Relaxed structures from a DFT study of N on Mo's site in free-standing monolayer MoSi2N4

They can include metastable forms and reference structures, such as a clean host or a free molecule. Learned potentials proposed many of the starting structures, and made any amorphous part.

A slab (Mo35N145Si72, charge -2, net moment 1 μB), relaxed in HSE06:
252
Lattice="17.2989 0 0 -8.6494 14.9813 0 0 0 23" pbc="T T F"
N 4.316 0.837 8.036
N 7.205 0.834 8.03
N 10.09 0.833 8.03
N 12.973 0.833 8.035
N 15.853 0.836 8.036
N 2.874 3.332 8.036
N 5.762 3.331 8.03
N 8.647 3.33 8.03
N 11.532 3.33 8.031
N 14.414 3.333 8.035
N -0.008 3.366 7.97
N -1.447 5.844 8.021
N 1.44 5.835 8.03
N 4.321 5.826 8.031
N 7.206 5.826 8.03
N 10.09 5.827 8.03
N 12.972 5.83 8.03
N -2.886 8.332 8.023
N -0.001 8.33 8.023
N 2.881 8.323 8.028
N 5.763 8.322 8.028
N 8.647 8.324 8.031
N 11.531 8.326 8.028
N -4.33 10.831 8.019
N -1.443 10.824 8.022
N 1.439 10.82 8.024
N 4.318 10.816 8.025
N 7.203 10.821 8.029
N 10.086 10.823 8.033
N -2.891 13.319 8.019
N -0.003 13.317 8.024
N 2.876 13.315 8.024
N 5.75 13.311 7.993
N 1.422 0.846 8.07
N -5.811 13.346 8.125
N 8.643 13.328 8.083
Si 5.761 1.667 8.54
Si 8.65 1.664 8.54
Si 11.538 1.662 8.543
Si -1.44 4.173 8.532
Si 1.424 4.165 8.537
Si 4.316 4.161 8.54
Si 7.205 4.162 8.539
Si 10.093 4.161 8.54
Si 12.978 4.161 8.543
Si -2.885 6.665 8.536
Si -0.004 6.665 8.533
Si 2.879 6.66 8.54
Si 5.763 6.659 8.539
Si 8.648 6.66 8.54
Si 11.533 6.66 8.54
Si -4.327 9.163 8.532
Si -1.442 9.159 8.533
Si 1.441 9.158 8.535
Si 4.322 9.158 8.538
Si 7.203 9.161 8.541
Si 10.088 9.159 8.543
Si -5.778 11.656 8.55
Si -2.885 11.654 8.531
Si 0.001 11.653 8.534
Si 2.883 11.653 8.535
Si 5.76 11.663 8.54
Si -1.443 14.149 8.533
Si 1.443 14.148 8.538
Si 4.328 14.144 8.539
Si -4.33 14.157 8.542
Si -0.027 1.703 8.57
Si 2.867 1.67 8.56
Si 14.423 1.661 8.557
Si 8.639 11.659 8.555
Si -7.264 14.192 8.624
Si 7.179 14.156 8.605
N -0.022 1.85 10.239
N 2.868 1.658 10.28
N 5.772 1.668 10.269
N 8.654 1.664 10.269
N 11.536 1.663 10.27
N 14.435 1.652 10.279
N -1.447 4.204 10.265
N 1.437 4.176 10.273
N 4.323 4.155 10.269
N 7.207 4.16 10.268
N 10.092 4.16 10.269
N 12.975 4.162 10.27
N -2.884 6.668 10.266
N 0 6.675 10.264
N 2.882 6.658 10.269
N 5.763 6.653 10.268
N 8.648 6.653 10.269
N 11.533 6.656 10.269
N -4.313 9.147 10.263
N 4.319 9.149 10.267
N 7.199 9.143 10.268
N 10.098 9.143 10.27
N -1.437 9.157 10.264
N 1.441 9.156 10.265
N -5.734 11.612 10.268
N -2.864 11.642 10.262
N 0.005 11.649 10.264
N 2.876 11.645 10.265
N 5.753 11.638 10.267
N 8.636 11.625 10.274
N -4.253 14.131 10.264
N -1.42 14.144 10.263
N 1.445 14.146 10.267
N 4.315 14.137 10.268
N 7.136 14.103 10.277
N -7.203 14.136 10.41
Mo -1.425 2.527 11.5
Mo 1.374 2.492 11.5
Mo 4.319 2.494 11.5
Mo 7.212 2.498 11.5
Mo 10.096 2.495 11.5
Mo 12.986 2.489 11.5
Mo -2.886 5.007 11.5
Mo -0.002 5.02 11.5
Mo 2.882 4.992 11.5
Mo 5.763 4.989 11.5
Mo 8.65 4.991 11.5
Mo 11.535 4.99 11.5
Mo -4.321 7.489 11.5
Mo -1.44 7.498 11.5
Mo 1.441 7.495 11.5
Mo 4.322 7.488 11.5
Mo 7.203 7.483 11.5
Mo 10.091 7.483 11.5
Mo -5.745 9.964 11.5
Mo -2.872 9.981 11.5
Mo 0.004 9.987 11.5
Mo 2.88 9.984 11.5
Mo 5.758 9.981 11.5
Mo 8.641 9.969 11.5
Mo 10.113 12.382 11.5
Mo -4.288 12.466 11.5
Mo -1.426 12.478 11.5
Mo 1.443 12.48 11.5
Mo 4.316 12.474 11.5
Mo 7.208 12.485 11.5
N -7.679 14.948 11.5
Mo -5.648 14.928 11.5
Mo 5.793 14.94 11.5
Mo -2.84 14.979 11.5
Mo 0.014 14.979 11.5
Mo 2.887 14.977 11.5
N -7.203 14.136 12.589
N 2.868 1.658 12.72
N 5.772 1.668 12.731
N 8.654 1.664 12.731
N 11.536 1.663 12.73
N 14.435 1.652 12.721
N -1.447 4.204 12.736
N 1.437 4.176 12.727
N 4.323 4.155 12.731
N 7.207 4.16 12.732
N 10.092 4.16 12.731
N 12.975 4.162 12.73
N -2.884 6.668 12.734
N 0 6.675 12.736
N 2.882 6.658 12.731
N 5.763 6.653 12.732
N 8.648 6.653 12.731
N 11.533 6.656 12.731
N -4.313 9.147 12.737
N 4.319 9.149 12.733
N 7.199 9.143 12.732
N 10.098 9.143 12.73
N -1.437 9.157 12.736
N 1.441 9.156 12.735
N -5.734 11.612 12.732
N -2.864 11.642 12.738
N 0.005 11.649 12.736
N 2.876 11.645 12.735
N 5.753 11.638 12.733
N 8.636 11.625 12.726
N -4.253 14.131 12.735
N -1.42 14.144 12.737
N 1.445 14.146 12.733
N 4.315 14.137 12.732
N 7.136 14.103 12.723
N -0.022 1.85 12.761
Si -0.028 1.703 14.43
Si 2.867 1.67 14.44
Si 14.423 1.661 14.443
Si 8.639 11.659 14.445
Si -7.264 14.192 14.376
Si 7.179 14.156 14.395
Si 5.761 1.667 14.46
Si 8.65 1.664 14.46
Si 11.538 1.662 14.457
Si -1.44 4.173 14.468
Si 1.424 4.165 14.463
Si 4.315 4.161 14.46
Si 7.205 4.162 14.461
Si 10.093 4.161 14.46
Si 12.978 4.161 14.457
Si -2.885 6.665 14.464
Si -0.004 6.665 14.467
Si 2.879 6.66 14.46
Si 5.763 6.659 14.461
Si 8.648 6.66 14.46
Si 11.533 6.66 14.46
Si -4.327 9.163 14.468
Si -1.442 9.159 14.467
Si 1.441 9.158 14.465
Si 4.322 9.158 14.462
Si 7.203 9.161 14.459
Si 10.088 9.159 14.457
Si -5.778 11.656 14.45
Si -2.885 11.654 14.469
Si 0.001 11.653 14.466
Si 2.883 11.653 14.465
Si 5.76 11.663 14.46
Si -1.443 14.149 14.467
Si 1.443 14.148 14.463
Si 4.328 14.144 14.461
Si -4.33 14.157 14.458
N 1.422 0.846 14.93
N -5.811 13.346 14.875
N 8.643 13.328 14.917
N 4.316 0.837 14.964
N 7.205 0.834 14.97
N 10.09 0.833 14.97
N 12.973 0.833 14.965
N 15.853 0.836 14.964
N 2.875 3.332 14.964
N 5.762 3.331 14.97
N 8.647 3.33 14.97
N 11.532 3.33 14.968
N 14.414 3.333 14.965
N -0.008 3.366 15.03
N -1.447 5.844 14.979
N 1.44 5.835 14.97
N 4.321 5.826 14.969
N 7.206 5.826 14.97
N 10.09 5.827 14.97
N 12.972 5.83 14.97
N -2.886 8.332 14.977
N -0.001 8.33 14.977
N 2.881 8.323 14.972
N 5.763 8.322 14.972
N 8.647 8.324 14.969
N 11.531 8.326 14.972
N -4.33 10.831 14.981
N -1.443 10.824 14.978
N 1.439 10.82 14.976
N 4.318 10.816 14.975
N 7.203 10.821 14.971
N 10.086 10.823 14.967
N -2.891 13.319 14.981
N -0.003 13.317 14.976
N 2.876 13.315 14.976
N 5.75 13.311 15.007

A slab (Mo35N145Si72, charge +1), relaxed in rev-vdW-DF2:
252
Lattice="17.4158 0 0 -8.7079 15.0825 0 0 0 23" pbc="T T F"
N 1.487 0.858 7.942
N 4.369 0.841 8.042
N 7.265 0.84 8.046
N 10.166 0.837 8.049
N 15.975 0.823 8.038
N 11.615 3.348 8.043
N 2.913 3.363 8.042
N 5.813 3.356 8.047
N 8.714 3.353 8.045
N 4.36 5.871 8.046
N 7.261 5.87 8.045
N 10.161 5.867 8.043
N 13.063 5.86 8.043
N -2.907 8.377 8.044
N -0.005 8.373 8.044
N 2.899 8.376 8.046
N 5.808 8.386 8.05
N 8.707 8.385 8.044
N 11.606 8.382 8.044
N -1.459 10.892 8.044
N 1.442 10.887 8.043
N 4.344 10.886 8.046
N -0.005 13.405 8.046
N 2.891 13.401 8.046
N 5.777 13.39 8.001
N 8.701 13.422 8.038
N 13.074 0.833 8.064
N 0.004 3.342 8.062
N 14.519 3.337 8.058
N -1.451 5.855 8.05
N 1.452 5.859 8.052
N -4.363 10.899 8.05
N 7.258 10.906 8.064
N 10.15 10.905 8.057
N -5.811 13.415 8.063
N -2.908 13.41 8.052
Si 0.026 1.656 8.439
Si -7.261 14.277 8.44
Si 2.927 1.69 8.521
Si 5.82 1.682 8.542
Si 8.716 1.678 8.542
Si 11.618 1.674 8.544
Si -1.453 4.183 8.546
Si 4.367 4.199 8.542
Si 7.266 4.195 8.54
Si 10.165 4.19 8.538
Si 13.064 4.184 8.538
Si -2.904 6.7 8.538
Si -0.001 6.7 8.541
Si 2.905 6.703 8.542
Si 5.812 6.71 8.542
Si 8.711 6.708 8.538
Si 11.611 6.704 8.536
Si -4.358 9.217 8.538
Si -1.455 9.215 8.539
Si 1.446 9.213 8.54
Si 4.35 9.214 8.543
Si 7.258 9.225 8.545
Si 10.155 9.222 8.538
Si -5.812 11.733 8.547
Si -2.906 11.732 8.542
Si -0.006 11.729 8.54
Si 2.892 11.725 8.538
Si 5.79 11.728 8.54
Si -1.45 14.247 8.542
Si 1.446 14.243 8.543
Si 4.344 14.233 8.54
Si 7.221 14.224 8.548
Si 14.527 1.663 8.561
Si 1.462 4.189 8.551
Si 8.704 11.749 8.561
Si -4.349 14.254 8.552
N 0.146 1.532 10.229
N -7.309 14.443 10.229
N 14.575 1.636 10.311
N 2.938 1.696 10.274
N 5.818 1.682 10.288
N 8.716 1.68 10.288
N 11.625 1.675 10.289
N -1.428 4.166 10.292
N 1.46 4.179 10.297
N 4.365 4.197 10.288
N 7.267 4.196 10.287
N 10.168 4.191 10.285
N 13.073 4.178 10.283
N -2.901 6.699 10.284
N 0.002 6.698 10.286
N 2.906 6.701 10.287
N 5.813 6.708 10.288
N 8.713 6.711 10.285
N 11.613 6.705 10.282
N -4.356 9.221 10.284
N -1.454 9.215 10.284
N 1.446 9.211 10.286
N 4.35 9.212 10.289
N 7.263 9.23 10.29
N 10.155 9.232 10.284
N -2.906 11.735 10.286
N -0.008 11.729 10.286
N 2.886 11.721 10.284
N 5.776 11.715 10.293
N -5.814 11.763 10.292
N 8.704 11.803 10.311
N -1.452 14.249 10.288
N 1.444 14.244 10.289
N 4.325 14.228 10.293
N 7.1 14.154 10.259
N -4.358 14.257 10.298
N 0.621 0.359 10.911
Mo 2.908 0.024 11.55
Mo 5.813 0.008 11.535
Mo 8.708 0.002 11.533
Mo 11.602 0.001 11.534
Mo 1.475 2.506 11.55
Mo 4.371 2.524 11.531
Mo 7.268 2.521 11.534
Mo 10.171 2.516 11.532
Mo 13.092 2.498 11.53
Mo 0.01 5.026 11.532
Mo 2.913 5.03 11.535
Mo 5.817 5.034 11.534
Mo 8.718 5.033 11.531
Mo 11.62 5.026 11.528
Mo 14.516 5.019 11.524
Mo -4.353 7.542 11.527
Mo -1.451 7.539 11.529
Mo 1.451 7.537 11.532
Mo 4.356 7.54 11.533
Mo 10.162 7.55 11.529
Mo 7.264 7.55 11.532
Mo 2.894 10.049 11.534
Mo 5.801 10.048 11.534
Mo -5.811 10.062 11.525
Mo -2.905 10.056 11.53
Mo -0.005 10.052 11.532
Mo 8.71 10.089 11.531
Mo -4.35 12.578 11.533
Mo -1.455 12.571 11.533
Mo 1.441 12.564 11.534
Mo 4.324 12.552 11.537
Mo 7.2 12.604 11.537
Mo 5.807 15.017 11.538
Mo -1.387 2.51 11.565
Mo -7.228 12.627 11.564
N 2.914 1.682 12.789
N 5.816 1.683 12.781
N 8.716 1.681 12.778
N 11.625 1.677 12.775
N 14.562 1.662 12.774
N -0.032 1.826 12.799
N -1.447 4.194 12.771
N 1.468 4.19 12.78
N 4.365 4.195 12.78
N 7.268 4.196 12.779
N 10.17 4.192 12.776
N 13.073 4.181 12.771
N -2.902 6.698 12.77
N 0 6.7 12.776
N 2.906 6.702 12.778
N 5.814 6.708 12.778
N 8.715 6.711 12.776
N 11.614 6.705 12.772
N -4.358 9.22 12.771
N -1.455 9.215 12.775
N 1.445 9.212 12.778
N 4.35 9.212 12.778
N 7.265 9.229 12.775
N 10.158 9.231 12.772
N -5.8 11.733 12.772
N -2.905 11.732 12.777
N -0.008 11.728 12.779
N 2.884 11.72 12.784
N 5.777 11.715 12.78
N 8.72 11.78 12.774
N -7.143 14.142 12.798
N -1.451 14.248 12.779
N 1.445 14.244 12.778
N 4.326 14.229 12.779
N 7.11 14.161 12.795
N -4.345 14.259 12.781
Si -0.004 1.677 14.52
Si 2.905 1.677 14.542
Si 5.812 1.68 14.529
Si 8.714 1.678 14.525
Si 11.617 1.675 14.522
Si 14.524 1.666 14.526
Si -1.445 4.187 14.532
Si 1.453 4.189 14.534
Si 4.361 4.193 14.529
Si 7.264 4.194 14.526
Si 10.165 4.191 14.523
Si 13.066 4.186 14.52
Si -2.904 6.701 14.517
Si 0 6.702 14.524
Si 2.905 6.704 14.525
Si 5.81 6.707 14.525
Si 8.712 6.708 14.523
Si 11.611 6.704 14.519
Si -4.356 9.217 14.518
Si -1.454 9.215 14.522
Si 1.448 9.214 14.526
Si 4.351 9.216 14.525
Si 7.258 9.223 14.522
Si 10.158 9.223 14.52
Si -5.804 11.737 14.532
Si -2.903 11.731 14.525
Si -0.004 11.729 14.526
Si 2.894 11.726 14.531
Si 5.794 11.732 14.534
Si 8.705 11.746 14.526
Si -7.257 14.241 14.52
Si -4.353 14.247 14.535
Si -1.45 14.246 14.526
Si 1.449 14.243 14.525
Si 4.349 14.234 14.533
Si 7.236 14.234 14.51
N 1.45 0.837 15.003
N 4.359 0.841 15.024
N 7.262 0.84 15.019
N 10.164 0.838 15.016
N 13.068 0.834 15.01
N 15.969 0.828 15.017
N 14.519 3.346 15.01
N 0.004 3.359 15.044
N 2.908 3.354 15.024
N 5.812 3.356 15.021
N 8.714 3.354 15.018
N 11.616 3.351 15.015
N -1.453 5.864 15.013
N 1.453 5.866 15.017
N 4.358 5.869 15.019
N 7.262 5.87 15.018
N 10.162 5.867 15.016
N 13.063 5.862 15.011
N -2.907 8.377 15.011
N -0.004 8.376 15.018
N 2.9 8.378 15.019
N 5.808 8.383 15.016
N 8.71 8.385 15.016
N 11.608 8.381 15.011
N -4.356 10.892 15.014
N -1.456 10.89 15.018
N 1.443 10.888 15.023
N 4.346 10.887 15.023
N 7.257 10.9 15.01
N 10.157 10.901 15.011
N -5.797 13.406 15.044
N -2.901 13.408 15.017
N -0.002 13.405 15.019
N 2.894 13.402 15.023
N 8.701 13.417 15.016
N 5.785 13.396 15.058

A slab (Mo35N145Si72, net moment 1 μB), relaxed in rev-vdW-DF2:
252
Lattice="17.4158 0 0 -8.7079 15.0825 0 0 0 23" pbc="T T F"
N 1.483 0.856 7.943
N 4.366 0.84 8.037
N 7.262 0.839 8.038
N 10.163 0.836 8.038
N 13.07 0.833 8.047
N 15.972 0.824 8.029
N 11.614 3.348 8.034
N 14.518 3.34 8.044
N 2.91 3.361 8.037
N 5.811 3.355 8.039
N 8.712 3.352 8.036
N -1.451 5.854 8.042
N 1.45 5.857 8.044
N 4.358 5.87 8.038
N 7.259 5.869 8.036
N 10.16 5.866 8.033
N 13.062 5.861 8.034
N -2.907 8.377 8.034
N -0.006 8.373 8.035
N 2.897 8.374 8.036
N 5.806 8.384 8.038
N 8.706 8.384 8.034
N 11.607 8.382 8.034
N -4.364 10.899 8.042
N -1.46 10.891 8.035
N 1.44 10.887 8.032
N 4.342 10.885 8.031
N 7.256 10.903 8.047
N 10.151 10.903 8.043
N -2.91 13.41 8.044
N -0.007 13.405 8.036
N 2.89 13.4 8.031
N 5.779 13.391 7.992
N 8.7 13.42 8.029
N 0.003 3.34 8.059
N -5.814 13.415 8.06
Si 0.022 1.653 8.451
Si 2.921 1.687 8.53
Si 5.816 1.68 8.541
Si 8.715 1.677 8.539
Si 11.617 1.672 8.539
Si -1.455 4.18 8.549
Si 4.363 4.197 8.541
Si 7.263 4.194 8.538
Si 10.164 4.19 8.535
Si 13.064 4.184 8.535
Si -2.904 6.699 8.536
Si -0.002 6.698 8.54
Si 2.903 6.702 8.54
Si 5.81 6.709 8.539
Si 8.71 6.708 8.535
Si 11.611 6.704 8.534
Si -4.358 9.218 8.536
Si -1.456 9.214 8.536
Si 1.445 9.212 8.536
Si 4.349 9.214 8.538
Si 7.257 9.225 8.539
Si 10.155 9.222 8.535
Si -5.815 11.732 8.549
Si -2.908 11.732 8.54
Si -0.007 11.728 8.536
Si 2.892 11.725 8.532
Si 5.79 11.73 8.535
Si -1.452 14.246 8.54
Si 1.447 14.242 8.538
Si 4.345 14.232 8.535
Si -7.265 14.275 8.452
Si 14.524 1.664 8.555
Si 1.46 4.187 8.554
Si 8.703 11.747 8.556
Si 7.222 14.225 8.556
Si -4.352 14.253 8.554
N 0.14 1.525 10.235
N -7.317 14.441 10.235
N 14.563 1.649 10.296
N 2.931 1.692 10.276
N 5.815 1.681 10.284
N 8.715 1.679 10.282
N 11.621 1.673 10.281
N -1.432 4.166 10.29
N 1.459 4.182 10.295
N 4.363 4.196 10.284
N 7.265 4.194 10.281
N 10.167 4.191 10.279
N 13.072 4.181 10.278
N -2.9 6.7 10.278
N 0.001 6.699 10.282
N 2.904 6.701 10.282
N 5.811 6.708 10.282
N 8.713 6.709 10.279
N 11.613 6.705 10.277
N -4.355 9.221 10.278
N -1.454 9.215 10.279
N 1.445 9.212 10.28
N 4.349 9.212 10.281
N 7.26 9.228 10.281
N 10.157 9.23 10.278
N -2.905 11.734 10.282
N -0.007 11.728 10.28
N 2.886 11.721 10.276
N 5.778 11.715 10.28
N -5.816 11.76 10.29
N 8.71 11.788 10.296
N -1.452 14.247 10.283
N 1.444 14.243 10.281
N 4.327 14.229 10.28
N 7.126 14.169 10.262
N -4.357 14.255 10.295
N 0.623 0.359 10.921
Mo 5.812 0.006 11.53
Mo 8.708 0.001 11.527
Mo 11.604 -0.001 11.525
Mo 4.368 2.522 11.528
Mo 7.266 2.519 11.528
Mo 10.17 2.515 11.525
Mo 13.087 2.5 11.522
Mo -2.897 5.02 11.52
Mo 0.008 5.027 11.53
Mo 2.912 5.03 11.53
Mo 5.815 5.033 11.528
Mo 8.717 5.033 11.525
Mo 11.619 5.026 11.522
Mo -4.352 7.542 11.522
Mo -1.451 7.539 11.525
Mo 1.451 7.539 11.527
Mo 4.355 7.541 11.527
Mo 10.162 7.55 11.522
Mo 7.263 7.55 11.525
Mo 2.894 10.05 11.526
Mo 5.801 10.05 11.525
Mo -5.809 10.064 11.52
Mo -2.904 10.056 11.525
Mo -0.005 10.052 11.526
Mo 8.709 10.084 11.522
Mo -4.351 12.576 11.53
Mo -1.454 12.57 11.527
Mo 1.443 12.564 11.526
Mo 4.328 12.554 11.527
Mo 7.21 12.602 11.528
Mo 5.811 15.026 11.528
Mo 2.907 0.013 11.554
Mo -1.398 2.495 11.555
Mo 1.465 2.511 11.553
Mo -7.246 12.624 11.555
N 2.91 1.68 12.786
N 5.815 1.682 12.776
N 8.716 1.679 12.772
N 11.622 1.676 12.768
N 14.554 1.666 12.767
N -0.011 1.83 12.798
N -1.447 4.19 12.768
N 1.465 4.196 12.779
N 4.364 4.194 12.776
N 7.267 4.195 12.773
N 10.169 4.192 12.769
N 13.072 4.182 12.766
N -2.902 6.699 12.766
N 0 6.702 12.772
N 2.906 6.704 12.773
N 5.812 6.709 12.772
N 8.715 6.71 12.769
N 11.614 6.705 12.767
N -4.357 9.22 12.766
N -1.455 9.215 12.771
N 1.446 9.213 12.773
N 4.35 9.213 12.771
N 7.262 9.227 12.768
N 10.158 9.23 12.765
N -5.802 11.734 12.768
N -2.903 11.731 12.772
N -0.006 11.728 12.773
N 2.886 11.722 12.776
N 5.78 11.716 12.772
N 8.721 11.772 12.767
N -7.128 14.157 12.798
N -1.449 14.247 12.773
N 1.446 14.243 12.771
N 4.328 14.23 12.772
N 7.138 14.176 12.768
N -4.341 14.253 12.779
Si 0.002 1.683 14.504
Si 2.903 1.676 14.535
Si 5.811 1.679 14.521
Si 8.715 1.677 14.516
Si 11.619 1.674 14.511
Si 14.528 1.667 14.513
Si -1.441 4.186 14.524
Si 1.451 4.19 14.531
Si 4.359 4.193 14.521
Si 7.263 4.194 14.517
Si 10.166 4.191 14.514
Si 13.069 4.185 14.511
Si -2.902 6.701 14.51
Si 0.001 6.703 14.517
Si 2.905 6.705 14.518
Si 5.81 6.709 14.516
Si 8.712 6.709 14.514
Si 11.612 6.705 14.511
Si -4.356 9.218 14.51
Si -1.453 9.216 14.515
Si 1.449 9.216 14.518
Si 4.353 9.219 14.516
Si 7.259 9.226 14.511
Si 10.159 9.226 14.511
Si -5.803 11.741 14.524
Si -2.902 11.731 14.517
Si -0.002 11.73 14.518
Si 2.898 11.728 14.521
Si 5.798 11.736 14.519
Si 8.708 11.749 14.512
Si -7.249 14.243 14.504
Si -4.354 14.244 14.531
Si -1.448 14.246 14.518
Si 1.453 14.243 14.516
Si 4.355 14.236 14.519
Si 7.247 14.239 14.48
N 1.453 0.839 15.011
N 4.36 0.841 15.023
N 7.263 0.84 15.017
N 10.165 0.838 15.013
N 13.069 0.835 15.006
N 15.973 0.831 15.007
N 14.519 3.347 15.01
N 2.909 3.356 15.023
N 5.812 3.356 15.019
N 8.714 3.354 15.015
N 11.617 3.351 15.012
N -1.452 5.866 15.012
N 1.454 5.87 15.018
N 4.359 5.87 15.017
N 7.262 5.87 15.015
N 10.162 5.867 15.013
N 13.063 5.863 15.009
N -2.906 8.378 15.01
N -0.003 8.378 15.016
N 2.902 8.38 15.017
N 5.809 8.384 15.013
N 8.71 8.385 15.012
N 11.609 8.382 15.009
N -4.354 10.892 15.012
N -1.453 10.891 15.016
N 1.446 10.89 15.02
N 4.348 10.89 15.02
N 7.258 10.901 15.006
N 10.159 10.901 15.009
N -2.897 13.407 15.018
N 0 13.406 15.017
N 2.897 13.403 15.02
N 5.794 13.4 15.044
N 8.706 13.419 15.006
N 0.005 3.365 15.057
N -5.791 13.404 15.057
